Relaxed structures from a DFT study of a Si dangling bond (backed by three Si, a centre of the Pb family) near the interface of SiO2 on Si(110)

They can include metastable forms and reference structures, such as a clean host or a free molecule. Learned potentials proposed many of the starting structures, and made any amorphous part.

A reaction's end (H7O74Si152, net moment 1 μB), relaxed in r2SCAN:
233
Lattice="10.8886 0 0 0 11.5491 0 -0.1241 0.8352 31.0585" pbc="T T T"
Si 1.524 4.091 0.544
Si 1.502 0.311 0.624
Si 7.925 2.152 0.632
Si 7.953 6.072 0.646
Si 2.866 6.041 0.688
Si 1.437 7.891 0.679
Si 2.724 9.862 0.715
Si 6.632 0.199 0.842
Si 2.909 2.194 0.776
Si 8.072 9.915 0.817
Si 6.667 4.123 0.855
Si 6.684 8.028 0.864
Si 9.5 2.19 2.438
Si 0.026 4.105 2.439
Si 0.01 0.288 2.5
Si 9.515 6.029 2.454
Si -0.01 7.947 2.554
Si 9.54 9.898 2.631
Si 4.069 6.03 2.705
Si 3.991 9.874 2.703
Si 5.346 0.238 2.771
Si 4.051 2.195 2.798
Si 5.397 4.108 2.791
Si 5.379 7.983 2.782
Si 1.288 0.269 4.515
Si 8.18 2.182 4.457
Si 1.283 4.115 4.479
Si 8.183 6.03 4.464
Si 1.293 7.951 4.536
Si 6.813 0.258 4.586
Si 2.631 2.193 4.624
Si 6.832 4.108 4.606
Si 2.649 6.031 4.563
Si 6.823 7.958 4.607
Si 2.631 9.885 4.588
Si 8.176 9.888 4.565
Si 9.494 2.183 6.426
Si 10.842 4.113 6.43
Si 9.49 6.038 6.435
Si 5.416 0.262 6.488
Si 10.848 0.261 6.463
Si 4.051 2.191 6.502
Si 5.426 4.109 6.498
Si 4.052 6.031 6.466
Si 5.418 7.957 6.499
Si 10.849 7.955 6.477
Si 4.049 9.885 6.479
Si 9.501 9.884 6.498
Si 1.338 0.263 8.385
Si 6.767 0.262 8.411
Si 2.694 2.191 8.415
Si 8.129 2.187 8.361
Si 1.328 4.112 8.357
Si 6.769 4.111 8.419
Si 2.696 6.032 8.39
Si 8.124 6.039 8.366
Si 1.338 7.959 8.394
Si 6.762 7.962 8.428
Si 2.7 9.885 8.413
Si 8.126 9.884 8.408
Si 4.05 2.191 10.334
Si 9.497 2.185 10.281
Si -0.039 4.113 10.276
Si 5.408 4.113 10.338
Si 4.053 6.039 10.318
Si 9.497 6.043 10.284
Si -0.028 7.961 10.321
Si 4.053 9.889 10.347
Si 9.504 9.887 10.314
Si -0.03 11.81 10.311
Si 5.406 11.813 10.333
Si 5.407 7.962 10.356
Si 2.671 2.188 12.238
Si 8.134 2.186 12.206
Si 1.324 4.124 12.201
Si 6.781 4.121 12.249
Si 2.69 6.044 12.232
Si 8.142 6.046 12.212
Si 8.146 9.888 12.236
Si 1.321 11.807 12.246
Si 6.777 11.807 12.241
Si 1.326 7.97 12.259
Si 6.777 7.974 12.278
Si 2.692 9.888 12.277
Si 4.068 2.185 14.135
Si 9.511 2.191 14.113
Si -0.033 4.119 14.123
Si 4.079 6.065 14.136
Si 9.503 6.055 14.127
Si 5.409 4.114 14.171
Si -0.035 7.977 14.187
Si 5.415 7.984 14.215
Si 4.04 9.895 14.224
Si 9.489 9.892 14.167
Si -0.036 11.812 14.176
Si 5.403 11.818 14.157
Si 8.204 2.202 16.05
Si 1.446 4.115 15.951
Si 8.104 6.039 16.014
Si 2.71 6.072 16.03
Si 8.055 9.91 16.039
Si 2.748 2.163 16.062
Si 6.778 4.098 16.079
Si 1.306 11.839 16.123
Si 6.758 11.867 16.072
Si 1.291 7.973 16.153
Si 6.716 7.978 16.191
Si 2.668 9.898 16.173
Si 4.166 2.2 17.939
Si 9.628 2.324 17.948
Si 0.187 4.168 17.864
Si 9.525 5.936 17.852
Si 9.381 9.958 17.935
Si 5.448 4.15 18.041
Si 4.016 6.027 17.966
Si 10.672 7.981 18.003
Si 5.442 11.777 18.028
Si 10.812 11.797 18.045
Si 5.307 7.951 18.151
Si 3.973 9.96 18.165
O 8.572 2.766 19.147
O 8.595 5.519 19.162
H 2.216 2.909 19.34
O 1.176 4.201 19.28
O 3.069 6.046 19.327
O 8.496 10.088 19.333
O 2.943 2.209 19.357
O 6.357 4.154 19.431
O 0.787 11.528 19.432
O 6.391 11.718 19.376
O 6.103 7.668 19.592
O 3.098 10.263 19.551
Si 7.948 4.145 19.731
Si 1.918 5.359 20.205
H 3.17 2.017 20.298
Si 0.231 7.911 20.283
Si 7.421 10.842 20.263
Si 1.732 10.601 20.364
O 0.906 6.485 20.74
O 1.07 9.199 20.819
H 9.797 7.955 20.934
Si 6.116 8.175 21.12
O 6.662 9.698 21.122
O 8.288 4.113 21.288
O 8.102 11.877 21.304
O 2.556 4.578 21.461
O 1.953 11.456 21.716
O 4.631 8.21 21.787
O 6.986 7.191 22.093
O 3.056 2.127 22.201
O 4.976 3.957 22.373
Si 3.379 3.705 22.517
Si 8.748 4.594 22.738
Si 7.728 0.819 22.798
O 6.627 1.997 22.804
O 9.2 6.155 22.807
Si 2.094 0.986 22.904
O 9.998 3.719 23.239
Si 8.107 7.262 23.28
O 0.744 1.706 23.421
Si 6.113 3.398 23.408
Si 4.454 8.339 23.392
O 8.431 8.854 23.444
O 9.068 1.27 23.554
O 7.396 4.359 23.625
O 7.044 11.156 23.585
O 3.225 9.303 23.759
Si 10.236 2.292 23.972
O 4.103 6.864 23.99
O 5.833 8.913 24.035
O 2.937 3.965 24.05
Si 7.245 9.697 24.204
O 2.772 11.823 24.193
O 0.827 10.189 24.574
H 0.368 9.352 24.668
Si 2.431 10.321 24.738
O 5.356 3.26 24.842
O 7.824 6.839 24.839
Si 3.903 3.771 25.357
Si 3.589 6.696 25.524
O 10.141 2.535 25.576
O 1.985 6.945 25.613
O 7.621 9.901 25.762
O 10.279 7.166 25.921
O 9.083 4.88 26.123
O 3.984 5.224 26.071
Si 8.805 6.474 26.083
O 3.272 2.66 26.32
O 2.883 10.061 26.274
H 6.725 12.24 26.288
O 4.341 7.847 26.358
Si 9.47 3.436 26.748
Si 0.802 7.03 26.713
Si 6.797 10.869 26.79
O 5.325 10.264 26.944
Si 4.073 9.283 27.06
O 8.131 2.794 27.406
O 8.121 7.032 27.43
O 1.364 1.3 27.58
Si 2.646 2.263 27.747
O 0.88 5.751 27.668
O 1.035 8.305 27.664
O 10.481 3.58 28.005
O 7.487 10.835 28.248
O 9.863 12.007 28.359
O 2.182 3.623 28.499
O 9.704 9.404 28.499
O 3.73 1.459 28.64
Si 0.8 4.458 28.615
O 3.856 8.907 28.62
O 7.353 4.941 28.695
O 5.921 2.814 28.844
Si 7.441 3.343 28.771
Si 7.397 6.54 28.785
Si 0.54 12.111 28.759
O 5.889 7.136 28.852
Si 0.38 9.167 28.852
O 1.125 10.605 28.918
Si 8.942 10.778 28.901
Si 4.749 7.994 29.631
Si 4.803 2.037 29.705
O 8.293 2.908 30.09
O 8.277 6.968 30.088
O 0.674 1.323 30.183
O 0.563 4.865 30.159
O 0.501 8.484 30.306
O 3.744 6.999 30.423
O 8.864 10.854 30.505
O 5.53 0.872 30.554
O 5.513 8.988 30.645
H 3.538 10.696 30.628
O 4.006 3.021 30.709
H 5.585 5.022 30.779

A reaction's end (H7O74Si152, net moment 1 μB), relaxed in r2SCAN:
233
Lattice="10.8886 0 0 0 11.5491 0 -0.1241 0.8352 31.0585" pbc="T T T"
Si 1.527 4.095 0.532
Si 1.506 0.314 0.61
Si 7.932 2.157 0.621
Si 7.962 6.076 0.636
Si 2.871 6.046 0.674
Si 1.441 7.896 0.672
Si 2.729 9.866 0.702
Si 6.64 0.204 0.839
Si 2.913 2.199 0.765
Si 6.674 4.129 0.845
Si 8.078 9.919 0.808
Si 6.692 8.032 0.855
Si 9.509 2.197 2.428
Si 0.036 4.112 2.433
Si 9.524 6.036 2.445
Si 0.02 0.295 2.49
Si 0 7.954 2.55
Si 9.55 9.904 2.62
Si 4.075 6.036 2.693
Si 3.998 9.88 2.69
Si 5.352 0.245 2.764
Si 4.055 2.202 2.789
Si 5.404 4.114 2.779
Si 5.387 7.989 2.772
Si 8.189 2.191 4.445
Si 1.298 0.277 4.505
Si 1.292 4.122 4.473
Si 8.193 6.037 4.453
Si 1.303 7.959 4.529
Si 6.822 0.266 4.577
Si 2.64 2.201 4.618
Si 6.84 4.116 4.594
Si 2.659 6.038 4.553
Si 6.833 7.965 4.595
Si 2.641 9.892 4.577
Si 8.185 9.895 4.554
Si 9.502 2.19 6.415
Si 10.852 4.12 6.423
Si 9.499 6.045 6.425
Si 5.428 0.271 6.479
Si 10.858 0.269 6.452
Si 4.061 2.198 6.492
Si 5.437 4.117 6.485
Si 4.062 6.037 6.457
Si 5.429 7.964 6.488
Si 10.859 7.963 6.469
Si 4.059 9.893 6.467
Si 9.509 9.892 6.488
Si 1.346 0.267 8.375
Si 6.776 0.268 8.404
Si 2.703 2.195 8.406
Si 8.138 2.192 8.35
Si 1.338 4.117 8.353
Si 6.779 4.117 8.407
Si 2.707 6.039 8.383
Si 8.135 6.046 8.357
Si 1.349 7.965 8.386
Si 6.772 7.967 8.418
Si 2.709 9.891 8.401
Si 8.135 9.891 8.399
Si 4.054 2.192 10.331
Si 9.505 2.188 10.273
Si -0.028 4.12 10.277
Si 5.418 4.117 10.326
Si 4.059 6.042 10.313
Si 9.505 6.049 10.276
Si -0.013 7.968 10.315
Si 5.418 7.968 10.347
Si 4.058 9.89 10.338
Si 9.511 9.888 10.31
Si -0.019 11.814 10.301
Si 5.417 11.816 10.327
Si 2.681 2.191 12.242
Si 8.142 2.186 12.198
Si 1.329 4.123 12.208
Si 6.793 4.121 12.233
Si 2.696 6.043 12.231
Si 8.147 6.051 12.203
Si 8.154 9.888 12.234
Si 1.331 11.806 12.24
Si 6.786 11.805 12.238
Si 1.338 7.97 12.259
Si 6.782 7.976 12.273
Si 2.702 9.892 12.271
Si 4.077 2.19 14.133
Si 9.523 2.176 14.098
Si -0.034 4.115 14.127
Si 5.422 4.112 14.147
Si 4.08 6.059 14.138
Si 9.502 6.053 14.121
Si -0.021 7.969 14.194
Si 5.413 7.983 14.208
Si 4.04 9.899 14.225
Si 9.489 9.877 14.171
Si -0.025 11.796 14.169
Si 5.417 11.82 14.156
Si 8.223 2.175 16.037
Si 1.441 4.111 15.961
Si 6.808 4.072 16.041
Si 8.091 6.038 16
Si 2.706 6.063 16.032
Si 8.054 9.884 16.047
Si 2.766 2.191 16.063
Si 6.777 11.845 16.071
Si 1.325 11.859 16.107
Si 1.3 7.973 16.163
Si 6.698 7.957 16.191
Si 2.672 9.904 16.175
Si 9.518 5.93 17.829
Si 9.645 2.308 17.944
Si 0.18 4.173 17.882
Si 9.394 9.944 17.94
Si 5.474 4.099 17.983
Si 3.993 5.941 17.983
Si 10.684 7.966 18.018
Si -0.062 11.785 18.04
Si 5.462 11.776 18.018
Si 3.803 1.903 18.192
Si 5.281 7.889 18.157
Si 3.982 9.93 18.168
H 2.697 0.966 18.577
O 8.604 5.505 19.147
O 8.609 2.744 19.159
O 0.995 4.294 19.329
O 3.058 5.954 19.331
O 8.528 10.077 19.346
O 6.385 4.117 19.352
O 0.751 11.477 19.441
O 6.428 11.7 19.351
O 3.72 2.892 19.539
O 3.082 10.178 19.544
O 6.09 7.635 19.591
Si 7.964 4.126 19.713
Si 1.884 5.315 20.233
H 3.352 2.423 20.306
Si 0.248 7.907 20.316
Si 7.434 10.828 20.262
Si 1.738 10.591 20.372
O 0.967 6.527 20.784
H 9.793 7.936 20.926
O 1.049 9.213 20.859
Si 6.108 8.157 21.116
O 6.661 9.678 21.1
O 8.251 4.118 21.278
O 8.09 11.867 21.313
O 2.474 4.588 21.54
O 1.987 11.467 21.702
O 4.626 8.196 21.785
O 6.981 7.179 22.09
O 3.057 2.141 22.307
O 4.946 3.992 22.402
Si 3.347 3.727 22.558
Si 8.73 4.585 22.729
Si 7.694 0.82 22.799
O 6.598 2.002 22.795
O 9.193 6.144 22.803
Si 2.087 0.981 22.913
O 9.976 3.699 23.222
Si 8.105 7.256 23.273
O 0.706 1.664 23.411
Si 6.089 3.405 23.406
Si 4.446 8.321 23.391
O 8.418 8.852 23.435
O 9.024 1.266 23.574
O 7.384 4.355 23.624
O 7.008 11.15 23.577
O 3.213 9.278 23.758
Si 10.213 2.276 23.961
O 4.115 6.849 24.003
O 5.824 8.901 24.032
O 2.931 4.014 24.101
Si 7.231 9.694 24.194
O 2.725 11.793 24.212
H 0.374 9.26 24.596
O 0.802 10.119 24.585
Si 2.404 10.286 24.736
O 7.831 6.84 24.837
O 5.356 3.257 24.855
Si 3.913 3.783 25.38
Si 3.611 6.689 25.539
O 10.139 2.531 25.568
O 2.006 6.941 25.631
O 7.608 9.9 25.752
O 10.293 7.159 25.917
O 9.087 4.878 26.123
O 4.016 5.229 26.113
Si 8.816 6.472 26.075
O 3.285 2.667 26.343
O 2.866 10.038 26.275
H 6.731 12.249 26.279
O 4.363 7.85 26.363
Si 9.471 3.431 26.738
Si 0.812 7.022 26.716
Si 6.79 10.875 26.775
O 5.311 10.287 26.936
Si 4.073 9.287 27.052
O 8.13 2.794 27.398
O 8.136 7.03 27.426
O 1.367 1.294 27.58
O 0.883 5.738 27.667
O 1.034 8.289 27.682
Si 2.647 2.259 27.755
O 10.478 3.569 28.003
O 7.481 10.835 28.237
O 9.86 12.005 28.347
O 2.175 3.61 28.522
O 9.697 9.401 28.495
Si 0.794 4.449 28.614
O 3.864 8.914 28.617
O 3.725 1.452 28.657
O 7.353 4.942 28.697
O 5.924 2.812 28.841
Si 7.442 3.344 28.761
Si 7.407 6.542 28.776
Si 0.536 12.106 28.752
O 5.902 7.144 28.852
Si 0.371 9.163 28.852
O 1.117 10.601 28.921
Si 8.936 10.778 28.886
Si 4.757 8 29.622
Si 4.808 2.036 29.704
O 8.296 2.909 30.083
O 8.288 6.968 30.082
O 0.665 1.319 30.179
O 0.552 4.864 30.158
O 0.486 8.49 30.314
O 3.755 7.003 30.417
O 8.861 10.861 30.493
O 5.537 0.873 30.556
O 5.517 8.993 30.643
H 3.545 10.698 30.617
O 4.023 3.027 30.714
H 5.591 5.03 30.772

A reaction's end (H7O74Si152, net moment 1 μB), relaxed in r2SCAN:
233
Lattice="10.8886 0 0 0 11.5491 0 -0.1241 0.8352 31.0585" pbc="T T T"
Si 1.525 4.099 0.533
Si 1.506 0.319 0.614
Si 7.93 2.161 0.628
Si 7.962 6.085 0.642
Si 2.869 6.049 0.679
Si 1.441 7.901 0.671
Si 2.728 9.871 0.706
Si 6.632 0.211 0.834
Si 2.91 2.203 0.769
Si 6.675 4.135 0.849
Si 8.074 9.928 0.807
Si 6.69 8.039 0.86
Si 9.507 2.201 2.434
Si 0.033 4.117 2.435
Si 0.017 0.299 2.494
Si 9.523 6.041 2.451
Si -0.002 7.959 2.55
Si 9.546 9.91 2.621
Si 4.074 6.042 2.698
Si 3.996 9.885 2.695
Si 5.35 0.25 2.764
Si 4.056 2.208 2.791
Si 5.404 4.12 2.784
Si 5.386 7.995 2.777
Si 1.297 0.282 4.509
Si 8.189 2.196 4.451
Si 1.29 4.127 4.476
Si 8.192 6.042 4.46
Si 1.301 7.964 4.531
Si 6.821 0.271 4.577
Si 2.64 2.206 4.62
Si 6.839 4.121 4.599
Si 2.657 6.044 4.558
Si 6.832 7.97 4.601
Si 2.639 9.897 4.582
Si 8.185 9.9 4.558
Si 9.502 2.195 6.421
Si 10.853 4.125 6.43
Si 9.499 6.049 6.432
Si 5.428 0.276 6.479
Si 10.858 0.274 6.459
Si 4.06 2.202 6.495
Si 5.436 4.122 6.491
Si 4.061 6.042 6.46
Si 5.428 7.969 6.494
Si 10.858 7.967 6.473
Si 4.059 9.897 6.472
Si 9.509 9.896 6.494
Si 1.348 0.271 8.383
Si 6.775 0.272 8.403
Si 2.704 2.199 8.411
Si 8.137 2.197 8.355
Si 1.34 4.122 8.361
Si 6.778 4.122 8.415
Si 2.709 6.044 8.387
Si 8.134 6.049 8.365
Si 1.349 7.968 8.39
Si 6.772 7.971 8.425
Si 2.711 9.894 8.407
Si 8.134 9.895 8.405
Si 4.056 2.196 10.336
Si 9.506 2.194 10.277
Si -0.026 4.124 10.288
Si 5.419 4.121 10.337
Si 4.06 6.047 10.318
Si 9.505 6.051 10.285
Si -0.014 7.97 10.318
Si 4.059 9.894 10.346
Si 9.512 9.891 10.316
Si -0.02 11.818 10.309
Si 5.418 11.82 10.325
Si 5.424 7.972 10.358
Si 2.677 2.194 12.243
Si 8.149 2.192 12.205
Si 1.327 4.128 12.225
Si 6.794 4.122 12.246
Si 2.694 6.05 12.232
Si 8.155 6.047 12.219
Si 8.165 9.893 12.246
Si 6.797 11.807 12.228
Si 1.33 7.974 12.264
Si 6.793 7.979 12.286
Si 2.693 9.897 12.274
Si 1.325 11.814 12.252
Si 4.079 2.179 14.13
Si 9.521 2.192 14.115
Si 9.5 6.049 14.15
Si 4.082 6.062 14.131
Si 5.422 11.816 14.133
Si -0.01 4.113 14.166
Si 5.415 4.111 14.156
Si -0.03 7.972 14.202
Si 5.41 7.991 14.21
Si 4.035 9.903 14.222
Si 9.495 9.893 14.194
Si -0.016 11.817 14.196
Si 8.196 2.204 16.04
Si 1.495 4.076 16.004
Si 2.711 6.062 16.02
Si 8.055 6.053 16.008
Si 6.774 11.856 16.044
Si 2.839 2.145 16.098
Si 6.761 4.092 16.078
Si 8.062 9.895 16.076
Si 1.344 11.865 16.142
Si 1.304 7.962 16.153
Si 6.681 7.986 16.199
Si 2.661 9.894 16.17
Si 9.515 5.952 17.803
Si 9.612 2.337 17.943
Si 0.166 4.188 17.877
Si 5.43 4.143 18.044
Si 3.991 5.997 17.969
Si 10.713 7.96 18.017
Si 9.433 9.946 17.959
Si 5.455 11.731 17.985
Si -0.069 11.829 18.056
Si 5.262 7.934 18.169
Si 3.943 9.954 18.17
Si 4.127 2.176 18.288
O 2.625 2.175 19.02
O 8.548 2.793 19.127
O 8.655 5.55 19.162
O 6.501 11.582 19.245
O 3.015 5.962 19.295
O 6.385 4.263 19.394
O 0.871 4.41 19.364
O 8.619 10.031 19.401
O 3.055 10.273 19.535
O 0.738 11.552 19.462
H 4.952 1.973 19.587
O 6.083 7.661 19.593
Si 7.965 4.191 19.717
H 2.64 2.141 19.985
Si 1.854 5.359 20.232
Si 7.478 10.794 20.249
Si 0.255 7.922 20.33
Si 1.71 10.643 20.378
O 1.024 9.258 20.836
O 1.028 6.592 20.867
H 9.797 7.928 20.928
Si 6.112 8.166 21.123
O 6.695 9.675 21.116
O 8.293 4.136 21.275
O 8.082 11.885 21.279
O 2.506 4.523 21.442
O 1.955 11.475 21.733
O 4.627 8.226 21.784
O 6.971 7.179 22.102
O 3.072 2.119 22.309
O 4.956 3.985 22.358
Si 3.36 3.704 22.513
Si 8.741 4.603 22.733
Si 7.705 0.832 22.772
O 6.61 2.013 22.774
O 9.195 6.164 22.815
Si 2.088 0.989 22.938
O 9.984 3.724 23.244
Si 8.097 7.264 23.284
O 0.72 1.694 23.437
Si 6.093 3.413 23.38
Si 4.444 8.344 23.39
O 8.415 8.858 23.441
O 9.041 1.28 23.537
O 7.381 4.368 23.608
O 7.027 11.167 23.562
O 3.203 9.29 23.762
Si 10.215 2.292 23.965
O 2.935 4.037 24.048
O 4.116 6.868 23.995
O 5.818 8.93 24.034
Si 7.231 9.714 24.19
O 2.722 11.799 24.237
H 0.369 9.264 24.595
O 0.796 10.123 24.606
O 5.345 3.266 24.822
O 7.819 6.846 24.846
Si 2.398 10.29 24.75
Si 3.899 3.793 25.34
Si 3.605 6.699 25.528
O 10.118 2.528 25.572
O 2.001 6.955 25.624
O 7.605 9.925 25.749
O 10.287 7.166 25.913
O 9.08 4.885 26.127
O 4.002 5.231 26.086
Si 8.811 6.48 26.079
H 6.698 0.712 26.282
O 3.263 2.679 26.303
O 2.868 10.037 26.285
O 4.361 7.847 26.366
Si 9.465 3.438 26.742
Si 0.807 7.033 26.71
Si 6.782 10.888 26.779
O 5.315 10.277 26.955
Si 4.073 9.281 27.061
O 8.127 2.801 27.408
O 8.138 7.042 27.433
O 1.372 1.302 27.575
Si 2.65 2.273 27.73
O 0.879 5.75 27.663
O 1.028 8.299 27.677
O 10.48 3.577 28
O 7.485 10.859 28.235
O 9.867 12.02 28.351
O 2.18 3.623 28.5
O 9.697 9.416 28.497
O 3.739 1.474 28.626
Si 0.798 4.458 28.606
O 3.858 8.905 28.624
O 7.372 4.954 28.71
Si 7.448 3.356 28.773
Si 7.413 6.553 28.785
Si 0.371 9.173 28.85
Si 0.544 12.117 28.75
O 5.925 2.838 28.853
O 5.905 7.146 28.86
O 1.121 10.61 28.919
Si 8.938 10.795 28.886
Si 4.757 7.998 29.629
Si 4.804 2.05 29.696
O 8.3 2.913 30.092
O 8.292 6.985 30.091
O 0.676 1.329 30.177
O 0.561 4.868 30.153
O 0.488 8.498 30.311
O 3.758 6.999 30.425
O 5.53 0.886 30.55
O 8.859 10.873 30.494
O 5.513 8.997 30.648
H 3.545 10.707 30.621
O 4.008 3.03 30.707
H 5.589 5.032 30.778

A reaction's end (H7O74Si152, net moment 1 μB), relaxed in HSE06:
233
Lattice="10.8886 0 0 0 11.5491 0 -0.1241 0.8352 31.0585" pbc="T T T"
Si 1.525 4.086 0.56
Si 1.508 0.306 0.657
Si 7.926 2.156 0.661
Si 2.865 6.041 0.702
Si 7.95 6.073 0.664
Si 1.437 7.89 0.702
Si 2.91 2.192 0.803
Si 2.725 9.858 0.75
Si 8.058 9.918 0.833
Si 6.625 0.206 0.867
Si 6.667 4.125 0.882
Si 6.677 8.026 0.881
Si 0.007 0.287 2.521
Si 9.501 2.19 2.462
Si 0.024 4.106 2.453
Si 9.513 6.028 2.47
Si 10.875 7.946 2.571
Si 9.538 9.898 2.64
Si 4.068 6.029 2.719
Si 3.992 9.873 2.731
Si 5.344 0.239 2.795
Si 4.055 2.197 2.82
Si 5.398 4.11 2.814
Si 5.376 7.982 2.799
Si 1.288 0.269 4.53
Si 8.181 2.183 4.473
Si 1.282 4.115 4.49
Si 8.184 6.029 4.477
Si 1.292 7.951 4.548
Si 6.816 0.257 4.602
Si 2.628 2.194 4.638
Si 6.834 4.108 4.624
Si 2.647 6.031 4.574
Si 6.825 7.956 4.618
Si 2.628 9.884 4.608
Si 8.177 9.886 4.575
Si 9.496 2.183 6.436
Si 10.842 4.113 6.438
Si 9.492 6.038 6.442
Si 5.417 0.262 6.497
Si 10.847 0.26 6.473
Si 4.053 2.19 6.509
Si 5.425 4.109 6.508
Si 4.053 6.03 6.472
Si 5.418 7.956 6.506
Si 10.848 7.954 6.486
Si 4.051 9.884 6.49
Si 9.502 9.883 6.505
Si 1.34 0.261 8.389
Si 6.768 0.261 8.415
Si 2.694 2.189 8.418
Si 8.128 2.186 8.364
Si 1.331 4.111 8.359
Si 6.771 4.111 8.423
Si 2.698 6.033 8.393
Si 8.124 6.038 8.368
Si 1.341 7.959 8.397
Si 6.764 7.961 8.431
Si 2.701 9.884 8.419
Si 8.125 9.883 8.41
Si 4.053 2.189 10.331
Si 9.501 2.185 10.278
Si -0.039 4.114 10.274
Si 5.407 4.113 10.335
Si 4.056 6.04 10.316
Si 9.501 6.044 10.279
Si -0.027 7.961 10.318
Si 4.057 9.888 10.347
Si 9.507 9.886 10.311
Si -0.03 11.809 10.308
Si 5.407 11.812 10.332
Si 5.409 7.962 10.356
Si 2.671 2.188 12.229
Si 8.136 2.186 12.198
Si 1.327 4.126 12.193
Si 6.785 4.122 12.238
Si 2.692 6.045 12.226
Si 8.144 6.047 12.202
Si 8.149 9.887 12.229
Si 1.325 11.805 12.237
Si 6.782 11.806 12.234
Si 1.327 7.971 12.251
Si 6.781 7.975 12.273
Si 2.695 9.887 12.271
Si 4.076 2.187 14.114
Si 9.518 2.192 14.096
Si -0.032 4.121 14.109
Si 4.085 6.069 14.123
Si 9.508 6.058 14.111
Si 5.406 11.818 14.143
Si 5.409 4.117 14.151
Si -0.033 7.979 14.176
Si 5.419 7.987 14.207
Si 4.044 9.896 14.215
Si 9.492 9.893 14.159
Si -0.034 11.812 14.16
Si 1.457 4.119 15.927
Si 2.751 2.163 16.033
Si 8.212 2.205 16.028
Si 6.788 4.099 16.045
Si 8.106 6.043 15.991
Si 2.716 6.077 16.015
Si 8.053 9.913 16.026
Si 1.291 7.976 16.137
Si 1.311 11.838 16.099
Si 6.761 11.872 16.053
Si 6.717 7.98 16.183
Si 2.67 9.898 16.156
Si 0.197 4.172 17.838
Si 9.529 5.935 17.824
Si 4.175 2.203 17.906
Si 9.639 2.327 17.921
Si 4.029 6.021 17.947
Si 9.381 9.969 17.919
Si 5.466 4.151 18.004
Si 10.664 7.985 17.976
Si -0.069 11.801 18.018
Si 5.445 11.771 18.008
Si 5.304 7.953 18.143
Si 3.97 9.963 18.148
O 8.599 2.764 19.131
O 8.604 5.51 19.13
O 1.188 4.199 19.25
O 2.969 2.244 19.317
H 2.235 2.932 19.299
O 3.095 6.011 19.313
O 8.506 10.111 19.32
O 6.375 4.137 19.388
O 0.8 11.543 19.401
O 6.387 11.71 19.357
O 3.101 10.28 19.533
O 6.088 7.675 19.589
Si 7.961 4.139 19.702
Si 1.926 5.352 20.183
Si 7.42 10.847 20.249
H 3.179 2.028 20.251
Si 0.236 7.912 20.252
Si 1.73 10.61 20.339
O 0.924 6.491 20.695
O 1.073 9.204 20.773
H 9.813 7.948 20.92
Si 6.118 8.18 21.116
O 6.672 9.697 21.102
O 8.286 4.118 21.26
O 8.083 11.885 21.295
O 2.536 4.576 21.454
O 1.924 11.453 21.701
O 4.64 8.22 21.791
O 6.988 7.199 22.089
O 3.011 2.123 22.181
O 4.947 3.928 22.356
Si 3.35 3.692 22.506
Si 8.724 4.589 22.718
Si 7.712 0.81 22.794
O 6.612 1.987 22.808
O 9.184 6.145 22.798
Si 2.06 0.981 22.89
O 9.959 3.703 23.233
Si 8.102 7.256 23.282
O 0.712 1.696 23.415
Si 6.088 3.389 23.392
Si 4.458 8.344 23.394
O 8.432 8.845 23.447
O 9.046 1.255 23.558
O 7.362 4.364 23.587
O 7.032 11.14 23.568
O 3.246 9.325 23.755
Si 10.207 2.284 23.971
O 2.922 3.952 24.041
O 4.079 6.878 23.989
O 5.843 8.896 24.041
Si 7.248 9.691 24.2
O 2.749 11.829 24.177
O 0.841 10.168 24.583
H 0.397 9.327 24.677
Si 2.441 10.327 24.736
O 5.34 3.261 24.829
O 7.833 6.832 24.841
Si 3.888 3.769 25.346
Si 3.575 6.7 25.522
O 10.115 2.534 25.573
O 1.974 6.947 25.631
O 7.629 9.912 25.75
O 10.274 7.15 25.95
O 9.064 4.873 26.134
O 3.971 5.224 26.05
Si 8.798 6.466 26.096
O 3.265 2.665 26.319
O 2.91 10.071 26.268
H 6.71 12.24 26.278
O 4.333 7.841 26.359
Si 0.798 7.033 26.737
Si 9.466 3.436 26.757
Si 6.806 10.871 26.782
O 5.346 10.245 26.951
Si 4.085 9.28 27.061
O 8.142 2.795 27.441
O 8.108 7.022 27.441
O 1.381 1.298 27.613
O 0.892 5.766 27.703
O 1.024 8.313 27.679
Si 2.657 2.271 27.754
O 10.497 3.592 27.994
O 7.51 10.853 28.23
O 9.883 12.009 28.392
O 2.19 3.631 28.497
O 9.709 9.413 28.532
O 3.753 1.482 28.64
Si 0.809 4.46 28.624
O 3.871 8.903 28.62
O 7.36 4.942 28.721
Si 7.453 3.348 28.805
Si 7.394 6.538 28.803
Si 0.558 12.107 28.789
O 5.936 2.823 28.883
O 5.885 7.126 28.871
Si 0.383 9.171 28.875
O 1.136 10.602 28.94
Si 8.947 10.788 28.915
Si 4.749 7.991 29.642
Si 4.807 2.049 29.727
O 8.301 2.922 30.126
O 8.267 6.969 30.107
O 0.694 1.31 30.213
O 0.575 4.847 30.172
O 0.511 8.491 30.327
O 3.736 7.009 30.436
O 8.83 10.863 30.514
O 5.523 0.885 30.583
O 3.995 3.022 30.727
O 5.514 8.978 30.659
H 3.542 10.692 30.667
H 5.584 5.017 30.809
